Relaxed structures from a DFT study of B on Ga's site in GaAlAs2 (P-4m2)

They can include metastable forms and reference structures, such as a clean host or a free molecule. Learned potentials proposed many of the starting structures, and made any amorphous part.

A periodic cell (Al12As24BGa11), relaxed in r2SCAN:
48
Lattice="-4.0142 -8.0284 -5.6691 4.0142 -8.0284 5.6691 -8.0284 4.0142 5.6691" pbc="T T T"
Al -5.999 -6.065 -2.892
As -6.054 -4.051 -1.461
As -2.042 -4.049 -1.466
As -2.017 -12.005 -1.448
As -6.032 -8.032 -1.428
As -2.019 -8.039 -1.412
Ga -4.009 -12.035 0.004
Ga -4.037 -8.039 0.02
Ga 0.004 -8.032 0.012
Ga -8.103 -4.027 -0.02
Ga -4.043 -4.028 -0.015
Ga -0.014 -3.962 -0.02
B -0.005 0.001 0.003
As -0.01 -14.28 1.245
As -0.009 -1.781 1.245
As -8.031 -6.022 1.413
As -4.009 -6.024 1.429
As 0.04 -6.001 1.443
As -8.027 -2.017 1.407
As -4.017 -2.016 1.408
As -4.036 -10.052 1.459
As 0.028 -10.058 1.453
Al -2 -10.043 2.84
Al -10.07 -5.979 2.776
Al -6.022 -6.022 2.83
Al -1.983 -6.012 2.83
Al -10.073 -2.062 2.775
Al -6.024 -2.013 2.825
Al -1.978 -1.967 2.774
Al -6.061 -10.068 2.89
As -5.992 -8.027 4.243
As -1.943 -8.022 4.239
As -6.025 -4.015 4.237
As -1.98 -3.982 4.208
As -6.029 -0.004 4.234
As -6.268 -12.043 4.405
As 2.237 -8.022 4.412
Ga -4.001 -3.998 5.644
Ga -8.012 -8.081 5.654
Ga -3.971 -8.026 5.667
Ga 0.072 -8.013 5.694
Ga -4.025 -0.001 5.666
As -4.003 -6.007 7.074
As -0.033 -5.998 7.122
As -4.01 -2.007 7.087
Al -5.973 -5.991 8.553
Al -2.054 -5.986 8.558
Al -5.972 -2.027 8.563

A periodic cell (Al12As24BGa11, charge -2), relaxed in r2SCAN:
48
Lattice="-4.0142 -8.0284 -5.6691 4.0142 -8.0284 5.6691 -8.0284 4.0142 5.6691" pbc="T T T"
Al -2.097 -9.97 -2.935
Al -5.944 -5.958 -2.867
Al -2.142 -5.984 -2.851
As -6.024 -8.003 -1.464
As -2.003 -11.943 -1.449
As -2.022 -8.02 -1.424
As -2.021 -4.057 -1.37
As -6.102 -3.985 -1.405
Ga -4.002 -12.039 -0.006
Ga -4.038 -8.052 0.004
Ga -0.02 -4.12 0.048
Ga -8.177 -4 -0.012
Ga -4.058 -4.005 0.003
Ga -0.01 -12.017 0.146
Ga -0.011 -8.134 0.071
As -0.023 -1.927 1.123
As -0.03 -14.156 1.329
As -8.051 -6.02 1.394
As -4.028 -6.029 1.434
As -8.097 -1.999 1.437
As -4.038 -1.991 1.417
As -4.019 -10.051 1.47
As 0.038 -6.102 1.483
As 0.195 -10.04 1.589
Al -1.947 -1.943 2.714
Al -1.927 -10.024 2.818
Al -6.046 -6.039 2.838
Al -1.997 -6.014 2.843
Al -6.061 -2.015 2.815
Al -6.077 -10.086 2.885
Al 2.054 -5.989 2.901
As -6.06 -8.044 4.246
As -6.055 -4.018 4.23
As -1.974 -3.948 4.176
As -6.06 -0.027 4.227
As -6.277 -12.119 4.299
As -1.976 -8.018 4.254
As 2.166 -7.86 4.452
B -8.121 3.022 4.879
Ga -4.022 -8.049 5.635
Ga -4.004 -3.989 5.603
Ga -4.03 -0.001 5.623
Ga 0.051 -7.982 5.698
As -3.946 -6.004 6.986
As 0.005 -5.994 7.133
As -4.019 -2.001 7.066
Al -2.041 -6.016 8.504
Al -5.423 -5.929 8.951

A periodic cell (Al12As24BGa11, charge -1, atomic moments summing to 0.4 μB), relaxed in r2SCAN:
48
Lattice="-4.0142 -8.0284 -5.6691 4.0142 -8.0284 5.6691 -8.0284 4.0142 5.6691" pbc="T T T"
Al -5.987 -6.078 -2.911
Al -2.061 -6.088 -2.909
As -1.997 -12.012 -1.457
As -6.046 -4.065 -1.469
As -2.016 -4.067 -1.48
As -2.004 -8.052 -1.423
As -6.029 -8.041 -1.433
Ga 0.019 -12.105 0.048
Ga -3.992 -12.043 -0.008
Ga -4.023 -8.051 0.012
Ga 0 -8.05 0.039
Ga -8.104 -4.044 -0.033
Ga -4.019 -4.038 -0.031
Ga -0.012 -3.981 0.044
B -0.002 -0.013 0.01
As -0.012 -14.313 1.217
As -0.006 -1.773 1.218
As 0.033 -10.044 1.447
As -8.033 -6.037 1.398
As -4.009 -6.034 1.419
As 0.043 -6.046 1.434
As -8.038 -2.038 1.392
As -4.016 -2.028 1.406
As -4.033 -10.062 1.455
Al -1.987 -10.047 2.834
Al -10.081 -5.994 2.761
Al -6.025 -6.041 2.828
Al -1.975 -6.034 2.819
Al -6.033 -2.026 2.819
Al -1.962 -1.975 2.759
Al -6.066 -10.075 2.887
Al 2.046 -6.057 2.894
As -6.007 -8.039 4.24
As -1.949 -8.033 4.245
As -6.037 -4.029 4.233
As -1.972 -3.994 4.197
As -6.046 -0.024 4.226
As -6.273 -12.058 4.393
As 2.242 -8.035 4.412
Ga -4.002 -4.004 5.632
Ga -3.981 -8.037 5.664
Ga 0.076 -8.024 5.695
Ga -4.033 -0.017 5.651
As -4.01 -6.011 7.063
As -0.035 -6.007 7.115
As -4.017 -2.018 7.078
Al -5.98 -5.997 8.555
Al -2.063 -6.006 8.554

A periodic cell (Al24As48BGa23), relaxed in r2SCAN:
96
Lattice="8.0284 0 -11.3381 4.0142 12.0426 -5.6691 8.0284 4.0142 11.3381" pbc="T T T"
As 10.04 8.066 -12.793
As 10.023 12.047 -12.752
As 14.056 12.054 -12.74
Ga 12.033 8.037 -11.353
Ga 12.036 12.047 -11.334
As 8.03 1.774 -10.075
As 8.034 5.974 -9.936
As 12.042 6.025 -9.93
As 7.996 10.04 -9.876
As 12.034 10.036 -9.914
As 16.083 14.073 -9.878
Al 10.003 1.961 -8.556
Al 6.028 6.01 -8.514
Al 10.034 6.008 -8.512
Al 10.027 10.031 -8.495
Al 14.04 10.038 -8.501
As 6.029 3.982 -7.122
As 10.014 3.98 -7.126
As 6.023 8.022 -7.098
As 10.039 8.013 -7.085
As 14.049 8.028 -7.089
As 9.971 12.044 -7.087
As 14.027 12.044 -7.086
As 5.784 12.043 -6.939
Ga 8.021 4.004 -5.682
Ga 12.03 3.996 -5.686
Ga 8.027 8.025 -5.669
Ga 12.051 8.005 -5.651
Ga 7.935 12.043 -5.667
Ga 12.003 12.043 -5.673
Ga 16.044 12.044 -5.671
As 4.015 10.274 -4.404
As 8.037 6.011 -4.254
As 4.022 6.07 -4.267
As 12.036 10.032 -4.251
As 12.04 14.054 -4.254
As 3.988 1.997 -4.214
As 8.029 2.01 -4.239
As 12.068 5.984 -4.226
As 8.024 10.036 -4.25
As 16.055 10.039 -4.248
As 16.056 14.051 -4.247
Al 5.99 10.095 -2.884
Al 18.094 14.1 -2.887
Al 6.015 2.01 -2.83
Al 10.041 2.012 -2.826
Al 2.015 6.036 -2.845
Al 6.024 6.036 -2.845
Al 10.046 6.014 -2.837
Al 14.09 5.982 -2.789
Al 10.031 10.039 -2.835
Al 14.046 10.034 -2.84
Al 14.046 14.053 -2.837
As 5.992 8.069 -1.464
As 2.014 4.023 -1.434
As 6.041 4.027 -1.427
As 10.103 4.017 -1.413
As 10.035 8.03 -1.429
As 14.046 8.023 -1.43
As 10.035 12.046 -1.419
As 14.051 12.042 -1.427
As 14.292 4.016 -1.265
B 0.002 0.001 0
Ga 4.024 4.013 -0.009
Ga 8.066 4.021 -0.009
Ga 12.141 4.014 0.007
Ga 16.059 7.942 -0.014
Ga 8.011 8.05 -0.032
Ga 12.04 8.028 -0.002
Ga 12.043 12.041 -0.002
Ga 16.053 12.041 0.001
Ga 8.043 12.062 0.024
Ga 16.044 16.052 0.014
As 4.011 2.008 1.418
As 8.023 6.038 1.402
As 12.043 6.022 1.421
As 8.021 10.039 1.42
As 12.04 10.036 1.422
As 12.034 14.051 1.416
Al 6.02 2.008 2.83
Al 6.019 6.027 2.823
Al 10.029 6.028 2.825
Al 14.08 5.977 2.781
Al 10.032 10.038 2.831
Al 10.078 14.086 2.889
Al 13.998 14.078 2.884
As 6.015 4.018 4.236
As 10.031 4.019 4.242
As 10.035 8.032 4.245
As 10.029 12.045 4.246
Ga 8.022 4.017 5.662
Ga 8.027 8.032 5.669
Ga 12.04 8.031 5.669
Ga 12.042 12.13 5.659
As 8.027 6.021 7.087
Al 9.992 5.992 8.552

A periodic cell (Al12As24BGa11), relaxed in HSE06:
48
Lattice="-4.0142 -8.0284 -5.6691 4.0142 -8.0284 5.6691 -8.0284 4.0142 5.6691" pbc="T T T"
Al -2.049 -9.991 -2.891
Al -5.998 -6.062 -2.894
As -2.036 -4.058 -1.464
As -6.066 -4.048 -1.461
As -2.012 -12.007 -1.449
As -6.028 -8.028 -1.428
As -2.021 -8.033 -1.413
Ga -4.008 -12.034 0.001
Ga -4.035 -8.052 0.023
Ga 0 -8.03 0.015
Ga -8.111 -4.036 -0.019
Ga -4.046 -4.02 -0.023
Ga -0.012 -3.959 -0.017
As -0.013 -14.281 1.244
As -0.005 -1.779 1.239
As 0.039 -10.059 1.448
As -8.031 -6.024 1.425
As -4.005 -6.022 1.415
As 0.035 -5.999 1.443
As -8.023 -2.022 1.401
As -4.017 -2.014 1.412
As -4.038 -10.062 1.471
Al -1.991 -10.043 2.837
Al -6.013 -6.018 2.831
Al -1.988 -6.019 2.831
Al -10.073 -2.062 2.766
Al -6.025 -2.015 2.829
Al -1.971 -1.96 2.77
Al -6.068 -10.072 2.893
As -6 -8.026 4.24
As -1.94 -8.029 4.247
As -6.02 -4.016 4.248
As -1.975 -3.98 4.198
As -6.031 0 4.23
As -6.27 -12.046 4.404
As 2.236 -8.018 4.413
Ga -3.989 -3.997 5.647
Ga -8.014 -8.086 5.659
Ga -3.977 -8.028 5.664
Ga 0.078 -8.01 5.698
B 4.008 -8.025 5.67
Ga -4.025 0.005 5.664
As -4.011 -6.01 7.076
As -0.032 -5.993 7.122
As -4.015 -2.001 7.086
Al -5.974 -5.993 8.565
Al -2.056 -5.981 8.554
Al -5.976 -2.028 8.562

A periodic cell (Al12As24BGa11, charge -2), relaxed in HSE06:
48
Lattice="-4.0142 -8.0284 -5.6691 4.0142 -8.0284 5.6691 -8.0284 4.0142 5.6691" pbc="T T T"
Al -2.097 -9.968 -2.928
Al -5.925 -5.951 -2.88
Al -2.161 -5.976 -2.865
As -6.019 -7.994 -1.469
As -1.997 -11.945 -1.445
As -2.022 -8.005 -1.436
As -2.013 -4.067 -1.362
As -6.115 -3.98 -1.414
Ga -3.997 -12.04 -0.002
Ga -4.033 -8.058 0.002
Ga -8.177 -4.003 -0.002
Ga -4.064 -4.008 -0.009
Ga -0.022 -8.142 0.073
Ga -0.017 -4.104 0.061
Ga -0.023 -12.017 0.165
As -0.018 -1.912 1.134
As -0.028 -14.177 1.302
As -8.052 -6.028 1.401
As -4.027 -6.029 1.427
As -8.105 -1.996 1.442
As -4.037 -1.999 1.418
As -4.023 -10.054 1.477
As 0.038 -6.105 1.479
As 0.216 -10.039 1.59
Al -1.946 -1.941 2.716
Al -1.916 -10.026 2.799
Al -6.042 -6.047 2.839
Al -1.998 -6.015 2.842
Al -6.062 -2.015 2.816
Al -6.085 -10.082 2.886
Al 2.052 -5.989 2.902
As -1.975 -8.026 4.247
As -6.062 -4.023 4.231
As -1.97 -3.947 4.178
As -6.068 -0.018 4.224
As -6.275 -12.107 4.309
As -6.079 -8.047 4.261
As 2.162 -7.867 4.446
B -8.118 3.031 4.887
Ga -4.025 -8.049 5.632
Ga -4.006 -3.992 5.598
Ga -4.031 0 5.615
Ga 0.05 -7.986 5.698
As -3.949 -6.007 6.989
As 0.014 -5.997 7.136
As -4.024 -2.001 7.06
Al -2.037 -6.002 8.506
Al -5.408 -5.938 8.965

A periodic cell (Al12As24BGa11, charge -1, net moment 1 μB), relaxed in HSE06:
48
Lattice="-4.0142 -8.0284 -5.6691 4.0142 -8.0284 5.6691 -8.0284 4.0142 5.6691" pbc="T T T"
Al -2.061 -10.009 -2.903
Al -5.984 -6.078 -2.91
As -1.999 -12.015 -1.457
As -6.053 -4.06 -1.477
As -2.023 -4.075 -1.474
As -6.023 -8.044 -1.437
As -2.012 -8.046 -1.424
Ga 0.013 -12.111 0.048
Ga -3.995 -12.044 -0.008
Ga -4.025 -8.064 0.017
Ga -0.002 -8.043 0.034
Ga -8.104 -4.051 -0.035
Ga -4.03 -4.038 -0.031
Ga -0.014 -3.976 0.04
B -0.003 -0.011 0.005
As -0.012 -14.316 1.219
As -0.003 -1.771 1.211
As 0.044 -10.044 1.44
As -8.038 -6.038 1.407
As -4.003 -6.038 1.416
As 0.044 -6.039 1.437
As -8.03 -2.04 1.385
As -4.022 -2.029 1.407
As -4.043 -10.072 1.467
Al -1.959 -1.971 2.747
Al -1.983 -10.044 2.825
Al -6.022 -6.039 2.826
Al -1.975 -6.039 2.824
Al -10.084 -2.072 2.754
Al -6.035 -2.023 2.827
Al -6.078 -10.075 2.894
Al 2.05 -10.016 2.897
As -6.013 -8.035 4.242
As -6.028 -4.031 4.238
As -1.965 -3.988 4.184
As -6.044 -0.016 4.23
As -1.941 -8.041 4.252
As -6.27 -12.059 4.395
As 2.242 -8.033 4.414
Ga -3.988 -4.008 5.63
Ga -4.027 -0.01 5.649
Ga -3.983 -8.039 5.658
Ga 0.083 -8.02 5.703
As -4.019 -6.016 7.063
As -0.034 -6.002 7.123
As -4.018 -2.016 7.07
Al -2.068 -6.002 8.553
Al -5.977 -2.043 8.565

A periodic cell (Al12As24BGa11), relaxed in DD-RSH-CAM:
48
Lattice="-4.0142 -8.0284 -5.6691 4.0142 -8.0284 5.6691 -8.0284 4.0142 5.6691" pbc="T T T"
Al -2.055 -9.992 -2.89
Al -5.999 -6.063 -2.893
As -2.008 -12.008 -1.454
As -2.033 -4.064 -1.468
As -6.068 -4.047 -1.47
As -6.025 -8.03 -1.432
As -2.025 -8.03 -1.421
Ga -4.008 -12.031 -0.002
Ga -4.034 -8.058 0.027
Ga -0.002 -8.027 0.012
Ga -8.11 -4.04 -0.019
Ga -4.048 -4.016 -0.026
Ga -0.013 -3.965 -0.012
As -0.017 -14.284 1.249
As -0.002 -1.776 1.235
As 0.044 -10.055 1.449
As -8.034 -6.026 1.436
As -4.002 -6.02 1.414
As -8.02 -2.021 1.4
As -4.02 -2.017 1.422
As -4.043 -10.067 1.485
As 0.033 -6.003 1.456
Al -1.987 -10.042 2.833
Al -6.01 -6.017 2.828
Al -1.991 -6.02 2.835
Al -10.072 -2.062 2.76
Al -6.028 -2.016 2.833
Al -1.966 -1.958 2.764
Al -6.073 -10.074 2.899
Al 2.051 -10.007 2.902
As -6.002 -8.023 4.234
As -1.936 -8.032 4.242
As -6.017 -4.019 4.246
As -1.975 -3.974 4.188
As -6.035 0.003 4.223
As -6.27 -12.049 4.405
As 2.236 -8.015 4.41
Ga -3.986 -4.001 5.648
Ga -8.013 -8.087 5.662
Ga -3.977 -8.024 5.661
Ga 0.079 -8.013 5.7
B 4.006 -8.023 5.669
Ga -4.027 0.009 5.661
As -4.015 -6.013 7.087
As -0.031 -5.989 7.124
As -4.012 -1.998 7.085
Al -2.053 -5.978 8.554
Al -5.972 -2.028 8.561

A periodic cell (Al12As24BGa11, charge -2), relaxed in DD-RSH-CAM:
48
Lattice="-4.0142 -8.0284 -5.6691 4.0142 -8.0284 5.6691 -8.0284 4.0142 5.6691" pbc="T T T"
Al -2.098 -9.965 -2.928
Al -5.921 -5.953 -2.883
Al -2.165 -5.98 -2.869
As -6.02 -7.993 -1.474
As -1.994 -11.941 -1.449
As -2.02 -8.005 -1.438
As -2.016 -4.069 -1.371
As -6.116 -3.981 -1.421
Ga -3.997 -12.04 -0.001
Ga -4.033 -8.059 0.003
Ga -8.179 -4.003 -0.004
Ga -4.066 -4.008 -0.01
Ga -0.021 -8.145 0.076
Ga -0.018 -4.1 0.061
Ga -0.022 -12.023 0.167
As -0.019 -1.902 1.138
As -0.028 -14.198 1.293
As -8.053 -6.028 1.407
As -4.027 -6.029 1.433
As -8.107 -1.997 1.447
As -4.037 -2 1.424
As -4.022 -10.054 1.486
As 0.04 -6.105 1.485
As 0.224 -10.042 1.602
Al -1.944 -1.938 2.716
Al -1.913 -10.026 2.8
Al -6.043 -6.046 2.84
Al -1.998 -6.013 2.842
Al -6.064 -2.013 2.816
Al -6.085 -10.082 2.887
Al 2.053 -5.985 2.904
As -1.974 -8.025 4.241
As -6.063 -4.021 4.226
As -1.969 -3.945 4.172
As -6.07 -0.016 4.218
As -6.281 -12.104 4.309
As -6.08 -8.046 4.256
As 2.167 -7.864 4.445
B -8.119 3.028 4.885
Ga -4.025 -8.05 5.632
Ga -4.006 -3.991 5.597
Ga -4.032 0.001 5.615
Ga 0.051 -7.987 5.698
As -3.949 -6.006 6.994
As 0.016 -5.998 7.142
As -4.023 -2 7.065
Al -2.036 -5.999 8.507
Al -5.416 -5.939 8.961

A periodic cell (Al12As24BGa11, charge -1, net moment 1 μB), relaxed in DD-RSH-CAM:
48
Lattice="-4.0142 -8.0284 -5.6691 4.0142 -8.0284 5.6691 -8.0284 4.0142 5.6691" pbc="T T T"
Al -2.064 -10.011 -2.901
Al -5.986 -6.077 -2.909
As -1.997 -12.017 -1.46
As -6.054 -4.059 -1.484
As -2.022 -4.079 -1.477
As -6.02 -8.046 -1.444
As -2.019 -8.042 -1.432
Ga 0.015 -12.11 0.043
Ga -3.996 -12.041 -0.006
Ga -4.028 -8.069 0.022
Ga -0.004 -8.04 0.027
Ga -8.102 -4.055 -0.035
Ga -4.032 -4.035 -0.031
Ga -0.013 -3.981 0.036
B -0.005 -0.01 0.005
As -0.015 -14.314 1.221
As 0 -1.774 1.208
As 0.049 -10.043 1.443
As -8.04 -6.041 1.417
As -4.001 -6.036 1.416
As 0.043 -6.039 1.45
As -8.026 -2.039 1.383
As -4.026 -2.03 1.417
As -4.049 -10.076 1.481
Al -10.081 -2.07 2.748
Al -1.956 -1.97 2.743
Al -1.982 -10.046 2.824
Al -6.02 -6.038 2.825
Al -1.98 -6.038 2.829
Al -6.039 -2.025 2.831
Al -6.084 -10.078 2.901
Al 2.052 -10.016 2.904
As -6.014 -8.032 4.236
As -1.937 -8.044 4.245
As -6.024 -4.034 4.235
As -1.964 -3.982 4.176
As -6.047 -0.013 4.223
As -6.27 -12.062 4.396
As 2.24 -8.03 4.412
Ga -3.983 -4.011 5.631
Ga -4.028 -0.006 5.646
Ga -3.982 -8.036 5.656
Ga 0.081 -8.022 5.706
As -4.021 -6.019 7.071
As -0.034 -6 7.126
As -4.014 -2.013 7.069
Al -2.066 -5.997 8.554
Al -5.969 -2.043 8.565
